Relaxed structures: R-3c Ni3C(10-14) on Pm-3m RuAl(100)

3 cells of Ni3C(10-14) on 10 of RuAl(100), with [20-2-1] along [012]; the film is strained by −1.5% and −2.4% in the plane and +2.3% along its normal. The learned potential PET-MAD placed the film on the substrate, for up to three pairs of terminations. DFT then relaxed up to 6 Å on each side of the interface, with the rest of the substrate held and the rest of the film rigid, and the same atoms of each slab alone.

The strained slab of R-3c Ni3C(10-14) alone (30 C and 90 Ni atoms), relaxed in r2SCAN+rVV10:
120
Lattice="2.9786 5.9573 0 -11.9146 5.9573 0 0 0 25.6" pbc="T T F"
Ni -0.274 0.468 7.135
Ni -4.246 2.453 7.135
Ni 0.001 4.052 7.135
Ni -8.218 4.439 7.135
Ni -3.97 6.037 7.135
Ni -7.942 8.023 7.135
C -2.556 2.351 7.645
C -6.527 4.337 7.645
C -1.093 5.343 7.645
C -10.499 6.323 7.645
C -5.065 7.329 7.645
C -9.037 9.315 7.645
Ni -2.496 4.18 7.829
Ni -6.467 6.166 7.829
Ni 0.333 6.489 7.829
Ni -10.439 8.151 7.829
Ni -3.638 8.475 7.829
Ni -7.61 10.46 7.829
Ni -0.947 2.302 8.569
Ni -4.918 4.287 8.569
Ni 1.873 4.615 8.569
Ni -8.89 6.273 8.569
Ni -2.099 6.601 8.569
Ni -6.07 8.586 8.569
Ni -3.326 2.375 9.462
Ni -7.298 4.361 9.462
Ni -0.612 4.742 9.462
Ni -11.269 6.347 9.462
Ni -4.583 6.728 9.462
Ni -8.555 8.713 9.462
C -0.433 1.653 10.267
Ni 1.009 2.799 10.29
C -4.405 3.639 10.267
C 1.046 4.636 10.267
Ni -2.962 4.784 10.29
C -8.376 5.624 10.267
Ni 1.098 6.478 10.289
C -2.925 6.622 10.267
Ni -6.934 6.77 10.29
Ni -2.874 8.463 10.289
C -6.897 8.607 10.267
Ni -6.845 10.449 10.289
Ni -1.461 2.952 11.109
Ni -5.433 4.938 11.109
Ni -1.268 6.58 11.108
Ni -9.404 6.924 11.109
Ni -5.24 8.566 11.108
Ni -9.211 10.552 11.108
Ni 0.045 1.022 11.97
Ni -3.926 3.008 11.97
Ni 0.255 4.639 11.97
Ni -7.898 4.994 11.97
Ni -3.716 6.625 11.97
Ni -7.688 8.611 11.97
C -2.272 2.953 12.798
Ni -2.232 4.797 12.798
C -6.244 4.938 12.798
C -0.78 5.933 12.796
Ni -6.203 6.783 12.798
C -10.215 6.924 12.798
Ni 0.672 7.065 12.796
C -4.752 7.918 12.796
Ni -10.175 8.769 12.798
Ni -3.299 9.051 12.796
C -8.723 9.904 12.796
Ni -7.271 11.037 12.796
Ni -0.622 2.897 13.643
Ni -4.593 4.883 13.643
Ni 2.157 5.235 13.644
Ni -8.565 6.869 13.643
Ni -1.815 7.221 13.644
Ni -5.786 9.206 13.644
Ni -3.085 2.951 14.484
Ni -7.057 4.937 14.484
Ni -0.294 5.279 14.484
Ni -11.028 6.923 14.484
Ni -4.265 7.265 14.484
Ni -8.237 9.251 14.484
Ni -1.585 1.116 15.314
C -0.141 2.261 15.334
Ni -5.556 3.102 15.314
Ni 1.309 3.392 15.312
C -4.113 4.247 15.334
Ni -9.528 5.088 15.314
C 1.358 5.233 15.335
Ni -2.663 5.378 15.312
C -8.085 6.232 15.334
C -2.614 7.219 15.335
Ni -6.634 7.364 15.312
C -6.585 9.205 15.335
Ni -1.205 3.539 16.146
Ni -5.177 5.524 16.146
Ni -0.952 7.134 16.146
Ni -9.148 7.51 16.146
Ni -4.924 9.12 16.146
Ni -8.895 11.106 16.146
Ni 0.371 1.61 17.03
Ni -3.6 3.596 17.03
Ni 0.532 5.252 17.032
Ni -7.572 5.582 17.03
Ni -3.44 7.238 17.032
Ni -7.411 9.224 17.032
Ni -2.046 1.728 17.798
Ni -6.017 3.714 17.798
Ni -1.897 5.378 17.797
Ni -9.989 5.7 17.798
Ni -5.869 7.364 17.797
Ni -9.84 9.35 17.797
C -1.988 3.554 17.939
C -5.959 5.54 17.939
C -0.472 6.519 17.937
C -9.931 7.526 17.939
C -4.443 8.505 17.937
C -8.415 10.491 17.937
Ni 2.402 5.834 18.449
Ni -1.57 7.82 18.449
Ni -5.541 9.806 18.449
Ni -0.288 3.447 18.451
Ni -4.259 5.433 18.451
Ni -8.231 7.418 18.451

The interface (40 Al, 30 C, 90 Ni and 40 Ru atoms), relaxed in r2SCAN+rVV10:
200
Lattice="2.9786 5.9573 0 -11.9146 5.9573 0 0 0 38.4" pbc="T T F"
Al -1.488 1.49 7.54
Al -7.446 4.469 7.54
Al -4.467 4.469 7.54
Al -1.488 4.469 7.54
Al 1.49 4.469 7.54
Al -10.424 7.448 7.54
Al -7.446 7.448 7.54
Al -4.467 7.448 7.54
Al -1.488 7.448 7.54
Al -7.446 10.427 7.54
Ru -2.978 2.977 8.806
Ru 0.001 2.977 8.806
Ru -8.935 5.956 8.806
Ru -5.957 5.956 8.806
Ru -2.978 5.956 8.806
Ru 0.001 5.956 8.806
Ru 2.979 5.956 8.806
Ru -8.935 8.934 8.806
Ru -5.957 8.934 8.806
Ru -2.978 8.934 8.806
Al -1.488 1.489 10.364
Al -7.445 4.468 10.364
Al -4.467 4.468 10.364
Al -1.488 4.468 10.364
Al 1.49 4.468 10.364
Al -10.424 7.446 10.364
Al -7.445 7.446 10.364
Al -4.467 7.446 10.364
Al -1.488 7.446 10.364
Al -7.445 10.425 10.364
Ru 0 0 11.813
Ru -5.957 2.978 11.813
Ru -2.978 2.978 11.813
Ru 0 2.978 11.813
Ru -8.936 5.957 11.813
Ru -5.957 5.957 11.813
Ru -2.978 5.957 11.813
Ru 0 5.957 11.813
Ru -8.936 8.936 11.813
Ru -5.957 8.936 11.813
Al -1.504 1.525 13.291
Al -7.428 4.442 13.308
Al -4.472 4.468 13.314
Al -1.491 4.472 13.312
Al 1.482 4.481 13.284
Al -7.437 7.432 13.287
Al -4.45 7.436 13.315
Al -1.498 7.441 13.308
Al -10.422 7.452 13.271
Al -7.446 10.401 13.277
Ru -0.011 0.05 14.732
Ru -8.944 5.919 14.739
Ru -3.004 2.991 14.812
Ru 0.038 2.993 14.796
Ru -2.978 5.948 14.84
Ru -5.948 5.952 14.829
Ru 0.018 5.982 14.799
Ru -8.947 8.923 14.754
Ru -5.958 8.883 14.802
Ru -2.964 8.912 14.842
Al -7.525 10.512 16.085
Al -1.458 1.568 16.219
Al -7.433 4.39 16.204
Al -1.446 4.452 16.185
Al 1.526 4.516 16.204
Al -7.556 7.323 16.172
Al -10.357 7.434 16.234
Al -4.508 4.539 16.33
Al -4.435 7.421 16.347
Al -1.462 7.403 16.272
Ru -6.252 8.918 17.576
Ru 0.036 0.088 17.661
Ru -8.87 9.001 17.672
Ru -3.024 2.986 17.773
Ru 0.19 3.086 17.836
Ru -9 5.679 17.765
Ru -5.885 2.978 17.9
Ru -2.762 5.806 17.908
Ru -6.168 6.026 17.912
Ru 0.116 6.038 17.867
C -1.215 4.565 18.533
C -2.522 1.612 19.116
C -10.54 5.838 19.106
C -6.103 7.644 19.058
C -6.459 4.351 19.176
C -10.184 9.134 19.167
Ni -4.57 4.778 19.3
Ni -1.424 7.391 19.299
Ni -9.432 7.361 19.498
Ni -4.912 9.018 19.578
Ni -1.368 2.995 19.66
Ni -8.964 10.575 19.669
Ni 0.457 4.551 19.993
Ni -7.41 8.728 20.026
Ni 0.191 1.18 20.1
Ni -7.646 5.463 20.082
Ni -3.646 6.984 20.07
Ni -3.453 3.197 20.449
Ni -1.956 5.237 20.506
Ni -5.926 7.009 20.85
Ni -6.029 3.468 20.885
Ni -10.062 5.371 20.92
Ni 0.728 6.99 20.869
Ni -9.934 8.946 21.111
C -2.983 6.309 21.665
C -0.609 1.268 21.771
C 0.887 4.279 21.818
Ni -4.441 5.2 21.815
C -8.444 5.301 21.781
C -6.946 8.265 21.787
Ni -0.576 3.116 21.88
C -4.502 3.345 21.904
Ni 2.381 5.381 21.903
Ni -8.435 7.158 21.856
Ni -1.557 7.434 21.862
Ni -5.494 9.411 21.879
Ni -6.797 5.275 22.632
Ni -0.177 5.527 22.607
Ni -10.849 7.198 22.638
Ni -4.043 7.573 22.619
Ni -7.979 9.567 22.641
Ni -2.855 3.377 22.746
Ni -1.393 1.29 23.478
Ni -5.33 3.292 23.536
Ni 1.413 3.655 23.526
Ni -9.268 5.305 23.485
Ni -2.538 5.714 23.452
Ni -6.51 7.632 23.498
C -2.379 2.608 24.335
Ni -0.926 3.741 24.334
C -6.35 4.594 24.335
C -0.892 5.585 24.337
Ni -4.898 5.726 24.334
C -10.322 6.58 24.335
Ni -0.851 7.43 24.336
C -4.864 7.571 24.337
Ni -8.869 7.712 24.334
Ni -4.823 9.416 24.336
C -8.835 9.557 24.337
Ni -8.794 11.402 24.336
Ni 0.558 1.91 25.182
Ni -3.413 3.896 25.182
Ni 0.758 5.53 25.182
Ni -7.385 5.882 25.182
Ni -3.213 7.516 25.182
Ni -7.185 9.502 25.182
Ni -1.893 1.953 26.019
Ni -5.865 3.939 26.019
Ni -1.708 5.583 26.019
Ni -9.836 5.925 26.019
Ni -5.679 7.568 26.019
Ni -9.651 9.554 26.019
C -0.233 1.908 26.869
Ni -0.218 3.756 26.853
C -4.205 3.894 26.869
C 1.233 4.899 26.867
Ni -4.19 5.741 26.853
C -8.176 5.88 26.869
Ni 2.701 6.019 26.852
C -2.738 6.885 26.867
Ni -8.161 7.727 26.853
Ni -1.271 8.005 26.852
C -6.71 8.871 26.867
Ni -5.242 9.991 26.852
Ni -2.559 3.825 27.721
Ni -6.531 5.81 27.721
Ni 0.188 6.174 27.718
Ni -10.502 7.796 27.721
Ni -3.783 8.16 27.718
Ni -7.755 10.146 27.718
Ni -1.066 1.912 28.517
Ni -5.037 3.898 28.517
Ni 1.734 4.237 28.517
Ni -9.009 5.883 28.517
Ni -2.237 6.223 28.517
Ni -6.209 8.209 28.517
Ni -3.568 2.096 29.413
Ni -7.539 4.082 29.413
Ni -0.588 4.328 29.412
Ni -11.511 6.068 29.413
Ni -4.56 6.314 29.412
Ni -8.531 8.3 29.412
C -2.085 3.208 29.477
C -6.057 5.194 29.477
C -0.587 6.182 29.472
C -10.028 7.179 29.477
C -4.559 8.168 29.472
C -8.53 10.154 29.472
Ni 0.888 2.53 30.194
Ni -3.083 4.516 30.194
Ni 1.056 6.164 30.193
Ni -7.055 6.502 30.194
Ni -2.915 8.149 30.193
Ni -6.887 10.135 30.193
Ni -1.363 2.387 30.883
Ni -5.335 4.372 30.883
Ni -1.671 6.27 30.884
Ni -9.307 6.358 30.883
Ni -5.643 8.256 30.884
Ni -9.614 10.242 30.884

The strained slab of R-3c Ni3C(10-14) alone (30 C and 90 Ni atoms), relaxed in r2SCAN+rVV10:
120
Lattice="2.9786 5.9573 0 -11.9146 5.9573 0 0 0 25.6" pbc="T T F"
C -2.689 2.057 7.022
C -6.661 4.042 7.022
C -1.13 5.002 7.022
C -10.632 6.028 7.022
C -5.102 6.986 7.022
C -9.073 8.972 7.022
Ni -1.311 3.206 7.152
Ni -5.283 5.191 7.152
Ni -1.038 6.793 7.152
Ni -9.254 7.177 7.152
Ni -5.01 8.778 7.152
Ni -8.981 10.764 7.152
Ni 0.285 1.35 7.846
Ni -3.686 3.336 7.847
Ni 0.491 4.972 7.847
Ni -7.658 5.321 7.847
Ni -3.48 6.956 7.846
Ni -7.452 8.942 7.847
Ni -2.163 1.382 8.665
Ni -6.135 3.366 8.664
Ni -1.985 5.016 8.665
Ni -10.107 5.353 8.665
Ni -5.957 7.002 8.664
Ni -9.929 8.987 8.664
C -0.524 1.316 9.52
Ni -0.497 3.167 9.549
C -4.495 3.302 9.52
C 0.95 4.303 9.519
Ni -4.469 5.152 9.55
C -8.467 5.288 9.52
C -3.021 6.289 9.52
Ni -8.441 7.138 9.549
C -6.993 8.274 9.52
Ni 2.415 5.434 9.55
Ni -1.557 7.419 9.55
Ni -5.528 9.405 9.55
Ni -2.844 3.266 10.365
Ni -6.816 5.252 10.365
Ni -0.069 5.601 10.366
Ni -10.787 7.238 10.365
Ni -4.041 7.587 10.366
Ni -8.013 9.572 10.366
Ni -1.328 1.318 11.22
Ni -5.3 3.304 11.22
Ni 1.436 3.66 11.22
Ni -9.271 5.289 11.22
Ni -2.536 5.646 11.22
Ni -6.507 7.632 11.22
C -2.366 2.612 12.051
Ni -0.914 3.744 12.05
C -6.338 4.597 12.051
C -0.88 5.589 12.052
Ni -4.886 5.73 12.05
C -10.31 6.583 12.051
Ni -0.839 7.433 12.052
C -4.851 7.575 12.052
Ni -8.857 7.716 12.05
Ni -4.811 9.419 12.052
C -8.823 9.56 12.052
Ni -8.782 11.405 12.052
Ni 0.57 1.914 12.898
Ni -3.401 3.9 12.898
Ni 0.77 5.534 12.897
Ni -7.373 5.885 12.898
Ni -3.201 7.519 12.897
Ni -7.173 9.505 12.897
Ni -1.881 1.957 13.735
Ni -5.852 3.942 13.735
Ni -1.696 5.586 13.735
Ni -9.824 5.928 13.735
Ni -5.667 7.572 13.735
Ni -9.639 9.558 13.735
C -0.221 1.912 14.584
Ni -0.206 3.759 14.569
C -4.192 3.897 14.584
C 1.245 4.902 14.583
Ni -4.177 5.745 14.569
C -8.164 5.883 14.584
Ni 2.713 6.022 14.568
C -2.726 6.888 14.583
Ni -8.149 7.731 14.569
Ni -1.258 8.008 14.568
C -6.698 8.874 14.583
Ni -5.23 9.994 14.568
Ni -2.547 3.828 15.437
Ni -6.519 5.814 15.437
Ni 0.2 6.178 15.434
Ni -10.49 7.8 15.437
Ni -3.771 8.164 15.434
Ni -7.743 10.149 15.434
Ni -1.054 1.915 16.233
Ni -5.025 3.901 16.233
Ni 1.747 4.24 16.233
Ni -8.997 5.887 16.233
Ni -2.225 6.226 16.233
Ni -6.197 8.212 16.233
Ni -3.556 2.1 17.129
Ni -7.527 4.086 17.129
Ni -0.576 4.332 17.128
Ni -11.499 6.071 17.129
Ni -4.548 6.317 17.128
Ni -8.519 8.303 17.128
C -2.073 3.211 17.192
C -6.044 5.197 17.192
C -0.575 6.186 17.188
C -10.016 7.183 17.192
C -4.546 8.171 17.188
C -8.518 10.157 17.188
Ni 0.9 2.534 17.91
Ni -3.071 4.519 17.91
Ni 1.068 6.167 17.909
Ni -7.043 6.505 17.91
Ni -2.903 8.153 17.909
Ni -6.875 10.139 17.909
Ni -1.351 2.39 18.599
Ni -5.323 4.376 18.599
Ni -1.659 6.274 18.6
Ni -9.294 6.362 18.599
Ni -5.631 8.259 18.6
Ni -9.602 10.245 18.6

The interface (40 Al, 30 C, 90 Ni and 40 Ru atoms), relaxed in r2SCAN+rVV10:
200
Lattice="2.9786 5.9573 0 -11.9146 5.9573 0 0 0 38.4" pbc="T T F"
Al -1.488 1.49 7.603
Al -7.446 4.469 7.603
Al -4.467 4.469 7.603
Al -1.488 4.469 7.603
Al 1.49 4.469 7.603
Al -10.424 7.448 7.603
Al -7.446 7.448 7.603
Al -4.467 7.448 7.603
Al -1.488 7.448 7.603
Al -7.446 10.427 7.603
Ru -2.978 2.977 8.869
Ru 0.001 2.977 8.869
Ru -8.935 5.956 8.869
Ru -5.957 5.956 8.869
Ru -2.978 5.956 8.869
Ru 0.001 5.956 8.869
Ru 2.979 5.956 8.869
Ru -8.935 8.934 8.869
Ru -5.957 8.934 8.869
Ru -2.978 8.934 8.869
Al -1.488 1.489 10.426
Al -7.445 4.468 10.426
Al -4.467 4.468 10.426
Al -1.488 4.468 10.426
Al 1.49 4.468 10.426
Al -10.424 7.446 10.426
Al -7.445 7.446 10.426
Al -4.467 7.446 10.426
Al -1.488 7.446 10.426
Al -7.445 10.425 10.426
Ru 0 0 11.875
Ru -5.957 2.978 11.875
Ru -2.978 2.978 11.875
Ru 0 2.978 11.875
Ru -8.936 5.957 11.875
Ru -5.957 5.957 11.875
Ru -2.978 5.957 11.875
Ru 0 5.957 11.875
Ru -8.936 8.936 11.875
Ru -5.957 8.936 11.875
Al -1.484 4.443 13.348
Al -7.441 4.481 13.34
Al -4.469 4.468 13.348
Al -4.465 7.443 13.347
Al -1.48 7.436 13.349
Al -1.483 1.472 13.37
Al 1.478 4.47 13.35
Al -10.43 7.451 13.373
Al -7.459 7.47 13.355
Al -7.447 10.445 13.35
Ru -5.943 2.978 14.836
Ru -2.983 2.975 14.841
Ru -2.97 5.926 14.838
Ru -5.97 5.959 14.839
Ru -5.936 8.981 14.808
Ru -0.01 2.957 14.896
Ru -0.014 5.895 14.851
Ru -8.921 5.974 14.862
Ru -8.967 9.013 14.856
Ru -8.927 11.904 14.891
Al -4.458 7.409 16.16
Al -1.461 7.419 16.19
Al -7.479 7.607 16.184
Al -1.574 1.394 16.275
Al -7.374 4.431 16.307
Al -1.543 4.416 16.323
Al -4.482 4.489 16.3
Al -10.376 7.492 16.334
Al 1.43 4.491 16.431
Al -7.365 10.441 16.353
Ru -6.08 6.246 17.706
Ru -3.016 2.876 17.757
Ru -11.848 6.06 17.807
Ru -8.727 6.063 17.755
Ru -5.809 8.856 17.807
Ru -0.158 2.798 17.853
Ru -0.276 5.906 17.925
Ru -3.005 8.542 17.86
Ru -8.894 9.034 17.868
Ru -2.804 6.09 18.125
Ni -4.651 4.528 18.698
Ni -1.735 1.386 19.133
Ni -7.09 4.435 19.075
Ni -7.226 10.653 19.072
Ni 1.231 4.218 19.224
Ni -7.383 7.603 19.291
Ni -10.033 7.435 19.488
Ni -1.768 4.129 19.646
Ni -1.332 7.815 19.688
C -5.645 3.264 19.855
C -3.709 5.736 19.935
Ni 2.709 5.719 20.214
Ni -5.584 6.122 20.168
Ni -3.75 7.712 20.328
Ni -5.735 9.154 20.298
C -0.135 4.041 20.525
Ni -0.095 2.214 20.727
Ni -8.332 5.735 20.651
Ni -0.104 5.883 20.677
C -8.611 7.547 20.741
Ni -8.399 9.397 20.698
C -1.5 0.956 20.872
Ni -4.159 4.061 20.891
C -6.874 10.527 20.866
Ni -6.592 4.095 21.496
Ni -2.548 5.903 21.453
Ni -2.634 2.26 21.552
Ni 1.391 4 21.665
Ni -10.488 6.155 21.693
Ni -6.769 7.568 21.654
Ni -1.029 3.992 22.27
Ni -2.128 8.18 22.277
Ni -4.931 5.839 22.448
Ni 1.769 6.272 22.545
Ni -8.992 7.828 22.543
Ni -6.215 10.091 22.544
Ni -4.534 8.216 23.016
Ni 0.434 2.088 23.239
C -3.552 2.204 23.213
C -7.457 4.081 23.192
C -2.052 5.201 23.195
Ni -0.598 6.321 23.241
C -5.992 7.074 23.243
Ni -3.483 4.049 23.257
Ni -7.471 5.911 23.307
C -11.444 6.187 23.284
C -10.018 9.169 23.268
Ni -8.541 10.278 23.289
Ni -1.904 2.172 24.104
Ni -5.833 4.056 24.055
Ni 0.864 4.488 24.1
Ni -9.815 6.108 24.129
Ni -3.064 6.475 24.072
Ni -7.026 8.378 24.103
Ni -0.366 0.183 24.935
Ni -4.338 2.169 24.935
Ni -8.31 4.155 24.935
Ni -1.557 4.506 24.934
Ni -5.528 6.492 24.934
Ni -9.5 8.478 24.934
C -1.397 1.475 25.781
Ni 0.055 2.607 25.78
C -5.369 3.46 25.781
C 0.089 4.452 25.782
Ni -3.917 4.593 25.78
C -9.34 5.446 25.781
Ni 0.13 6.297 25.782
C -3.882 6.438 25.782
Ni -7.888 6.579 25.78
Ni -3.842 8.282 25.782
C -7.854 8.423 25.782
Ni -7.813 10.268 25.782
Ni -2.429 2.769 26.617
Ni 1.744 4.402 26.617
Ni -6.401 4.754 26.617
Ni -2.227 6.388 26.617
Ni -10.373 6.74 26.617
Ni -6.199 8.374 26.617
Ni -0.915 0.822 27.465
Ni -4.887 2.808 27.465
Ni -0.72 4.447 27.466
Ni -8.858 4.793 27.465
Ni -4.691 6.433 27.466
Ni -8.663 8.419 27.466
Ni 0.765 2.621 28.283
C -3.233 2.761 28.309
Ni -3.207 4.607 28.283
C -7.205 4.746 28.309
C -1.749 5.743 28.308
Ni -7.178 6.593 28.283
C -11.176 6.732 28.309
Ni -0.288 6.871 28.281
C -5.721 7.729 28.308
Ni -4.26 8.856 28.281
C -9.692 9.714 28.308
Ni -8.231 10.842 28.281
Ni -1.6 2.719 29.186
Ni -5.572 4.705 29.186
Ni 1.21 5.04 29.187
Ni -9.543 6.691 29.186
Ni -2.762 7.025 29.187
Ni -6.733 9.011 29.187
Ni -0.072 0.766 29.989
Ni -4.043 2.752 29.989
Ni -8.015 4.738 29.989
Ni -1.271 5.09 29.99
Ni -5.242 7.076 29.99
Ni -9.214 9.062 29.99
Ni 0.271 3.267 30.692
Ni -3.701 5.252 30.692
Ni 0.521 6.865 30.692
Ni -7.672 7.238 30.692
Ni -3.45 8.851 30.692
Ni -7.422 10.837 30.692
C -1.068 2.053 30.83
C -5.04 4.039 30.83
C 0.355 5.065 30.83
C -9.011 6.024 30.83
C -3.617 7.05 30.83
C -7.588 9.036 30.83

The strained slab of R-3c Ni3C(10-14) alone (30 C and 90 Ni atoms), relaxed in r2SCAN+rVV10:
120
Lattice="2.9786 5.9573 0 -11.9146 5.9573 0 0 0 25.6" pbc="T T F"
Ni -2.432 1.721 7.006
Ni -6.398 3.697 7.003
Ni 0.898 3.778 7.004
Ni -10.37 5.687 7.004
Ni -3.081 5.762 7.002
Ni -7.044 7.748 7.005
Ni -1.833 3.89 7.69
Ni 2.278 5.556 7.691
Ni -5.806 5.869 7.69
Ni -1.697 7.537 7.69
Ni -9.777 7.858 7.69
Ni -5.665 9.526 7.691
C -1.682 0.913 8.4
C -5.654 2.894 8.403
C -0.193 3.891 8.401
C -9.625 4.882 8.402
C -4.168 5.873 8.403
C -8.137 7.862 8.401
Ni -0.195 2.011 8.478
Ni -4.166 3.993 8.477
Ni -0.205 5.741 8.481
Ni -8.138 5.982 8.48
Ni -4.18 7.723 8.479
Ni -8.15 9.711 8.479
Ni -2.7 2.203 9.374
Ni 1.451 3.85 9.373
Ni -6.674 4.186 9.373
Ni -2.522 5.833 9.372
Ni -10.645 6.173 9.373
Ni -6.493 7.821 9.373
Ni -0.979 3.892 10.164
Ni -4.953 5.876 10.164
Ni 1.77 6.241 10.163
Ni -8.924 7.863 10.163
Ni -2.202 8.224 10.164
Ni -6.173 10.211 10.164
Ni 0.476 2.053 11.039
C -3.54 2.191 11.022
Ni -3.496 4.038 11.039
C -7.512 4.176 11.022
C -2.026 5.158 11.021
Ni -7.467 6.024 11.038
C -11.483 6.163 11.022
Ni -0.574 6.301 11.038
C -5.998 7.143 11.021
Ni -4.546 8.286 11.038
C -9.969 9.13 11.021
Ni -8.517 10.273 11.039
Ni -1.877 2.147 11.86
Ni -5.849 4.132 11.86
Ni 0.912 4.475 11.861
Ni -9.82 6.119 11.86
Ni -3.06 6.46 11.861
Ni -7.031 8.446 11.861
Ni -0.361 0.199 12.706
Ni -4.332 2.185 12.706
Ni -8.304 4.171 12.706
Ni -1.551 4.522 12.705
Ni -5.523 6.508 12.705
Ni -9.494 8.494 12.705
C -1.392 1.491 13.551
Ni 0.06 2.623 13.551
C -5.363 3.476 13.551
C 0.095 4.468 13.553
Ni -3.911 4.609 13.551
C -9.335 5.462 13.551
Ni 0.135 6.313 13.553
C -3.877 6.454 13.553
Ni -7.883 6.595 13.551
Ni -3.836 8.298 13.553
C -7.848 8.439 13.553
Ni -7.808 10.284 13.553
Ni -2.424 2.785 14.388
Ni 1.75 4.418 14.388
Ni -6.396 4.77 14.388
Ni -2.222 6.404 14.388
Ni -10.367 6.756 14.388
Ni -6.193 8.39 14.388
Ni -0.91 0.838 15.235
Ni -4.881 2.824 15.235
Ni -0.714 4.463 15.236
Ni -8.853 4.809 15.235
Ni -4.686 6.449 15.236
Ni -8.657 8.435 15.236
Ni 0.77 2.638 16.054
C -3.228 2.777 16.079
Ni -3.201 4.623 16.054
C -7.199 4.762 16.079
C -1.744 5.759 16.079
Ni -7.173 6.609 16.054
C -11.171 6.748 16.079
Ni -0.283 6.887 16.052
C -5.715 7.745 16.079
Ni -4.254 8.872 16.052
C -9.687 9.73 16.079
Ni -8.226 10.858 16.052
Ni -1.595 2.735 16.956
Ni -5.566 4.721 16.956
Ni 1.215 5.055 16.958
Ni -9.538 6.707 16.956
Ni -2.756 7.041 16.958
Ni -6.728 9.027 16.958
Ni -0.066 0.782 17.76
Ni -4.038 2.768 17.76
Ni -8.009 4.754 17.76
Ni -1.265 5.106 17.761
Ni -5.237 7.092 17.761
Ni -9.208 9.078 17.761
Ni 0.276 3.283 18.463
Ni -3.695 5.269 18.463
Ni 0.527 6.881 18.463
Ni -7.667 7.254 18.463
Ni -3.445 8.867 18.463
Ni -7.416 10.853 18.463
C -1.063 2.069 18.6
C -5.034 4.055 18.6
C 0.36 5.081 18.6
C -9.006 6.04 18.6
C -3.611 7.066 18.6
C -7.583 9.052 18.6
